Relaxed structures from a DFT study of B2 adsorbed on Mo(110)

They can include metastable forms and reference structures, such as a clean host or a free molecule. Learned potentials proposed many of the starting structures, and made any amorphous part.

A slab (B2Mo64), relaxed in rev-vdW-DF2 with the first 32 atoms held:
66
Lattice="10.9074 0 0 -3.6358 10.2836 0 0 0 22.5" pbc="T T F"
Mo 0 0 6
Mo 2.727 0 6
Mo 5.454 0 6
Mo 8.181 0 6
Mo -0.909 2.571 6
Mo 1.818 2.571 6
Mo 4.545 2.571 6
Mo 7.272 2.571 6
Mo -1.818 5.142 6
Mo 0.909 5.142 6
Mo 3.636 5.142 6
Mo 6.363 5.142 6
Mo -2.727 7.713 6
Mo 0 7.713 6
Mo 2.727 7.713 6
Mo 5.454 7.713 6
Mo 0.909 1.285 8.226
Mo 3.636 1.285 8.226
Mo 6.363 1.285 8.226
Mo 9.089 1.285 8.226
Mo 0 3.856 8.226
Mo 2.727 3.856 8.226
Mo 5.454 3.856 8.226
Mo 8.181 3.856 8.226
Mo -0.909 6.427 8.226
Mo 1.818 6.427 8.226
Mo 4.545 6.427 8.226
Mo 7.272 6.427 8.226
Mo -1.818 8.998 8.226
Mo 0.909 8.998 8.226
Mo 3.636 8.998 8.226
Mo 6.363 8.998 8.226
Mo -0.003 0.013 10.449
Mo 7.246 2.54 10.437
Mo 4.519 2.553 10.444
Mo -2.702 7.744 10.437
Mo 0.026 7.73 10.444
Mo 4.548 10.271 10.449
Mo 2.722 0.008 10.469
Mo -0.91 2.576 10.46
Mo 1.805 2.589 10.473
Mo 0.901 5.148 10.484
Mo 3.644 5.135 10.484
Mo 6.36 5.122 10.467
Mo -1.816 5.162 10.467
Mo 2.74 7.695 10.473
Mo 5.455 7.708 10.459
Mo 1.823 10.276 10.469
Mo 9.118 1.22 12.614
Mo 0.893 1.321 12.605
Mo 3.651 1.314 12.588
Mo 6.357 1.266 12.578
Mo 8.193 3.716 12.602
Mo 2.709 3.874 12.62
Mo 1.835 6.409 12.62
Mo 7.259 6.569 12.601
Mo -1.813 9.018 12.578
Mo 0.894 8.97 12.588
Mo 3.652 8.963 12.605
Mo 6.334 9.065 12.614
Mo -0.015 3.855 12.679
Mo 5.478 3.874 12.674
Mo -0.934 6.409 12.674
Mo 4.561 6.428 12.679
B 6.907 4.926 13.979
B 8.544 5.359 13.979

A slab (B2Mo64), relaxed in rev-vdW-DF2 with the first 32 atoms held:
66
Lattice="10.9074 0 0 -3.6358 10.2836 0 0 0 22.5" pbc="T T F"
Mo 0 0 6
Mo 2.727 0 6
Mo 5.454 0 6
Mo 8.181 0 6
Mo -0.909 2.571 6
Mo 1.818 2.571 6
Mo 4.545 2.571 6
Mo 7.272 2.571 6
Mo -1.818 5.142 6
Mo 0.909 5.142 6
Mo 3.636 5.142 6
Mo 6.363 5.142 6
Mo -2.727 7.713 6
Mo 0 7.713 6
Mo 2.727 7.713 6
Mo 5.454 7.713 6
Mo 0.909 1.285 8.226
Mo 3.636 1.285 8.226
Mo 6.363 1.285 8.226
Mo 9.089 1.285 8.226
Mo 0 3.856 8.226
Mo 2.727 3.856 8.226
Mo 5.454 3.856 8.226
Mo 8.181 3.856 8.226
Mo -0.909 6.427 8.226
Mo 1.818 6.427 8.226
Mo 4.545 6.427 8.226
Mo 7.272 6.427 8.226
Mo -1.818 8.998 8.226
Mo 0.909 8.998 8.226
Mo 3.636 8.998 8.226
Mo 6.363 8.998 8.226
Mo 5.454 0 10.45
Mo 1.809 2.558 10.447
Mo 7.279 2.566 10.447
Mo -0.008 7.718 10.447
Mo 5.463 7.726 10.447
Mo 0 0 10.471
Mo 2.727 0 10.463
Mo 8.181 0 10.463
Mo -0.909 2.571 10.463
Mo 4.535 2.562 10.468
Mo -1.818 5.142 10.45
Mo 0.904 5.129 10.468
Mo 3.636 5.142 10.494
Mo 6.367 5.154 10.468
Mo -2.727 7.713 10.463
Mo 2.737 7.722 10.468
Mo 0.919 1.3 12.595
Mo 3.656 1.272 12.599
Mo 6.383 1.257 12.614
Mo 9.102 1.276 12.601
Mo 8.213 3.847 12.614
Mo -0.019 3.871 12.599
Mo -0.943 6.438 12.614
Mo 7.292 6.412 12.599
Mo -1.83 9.007 12.6
Mo 0.889 9.026 12.614
Mo 3.615 9.012 12.599
Mo 6.353 8.984 12.595
Mo 5.568 3.776 12.651
Mo 2.726 3.854 12.691
Mo 4.546 6.43 12.69
Mo 1.704 6.508 12.651
B 4.286 4.683 14.075
B 2.986 5.602 14.076
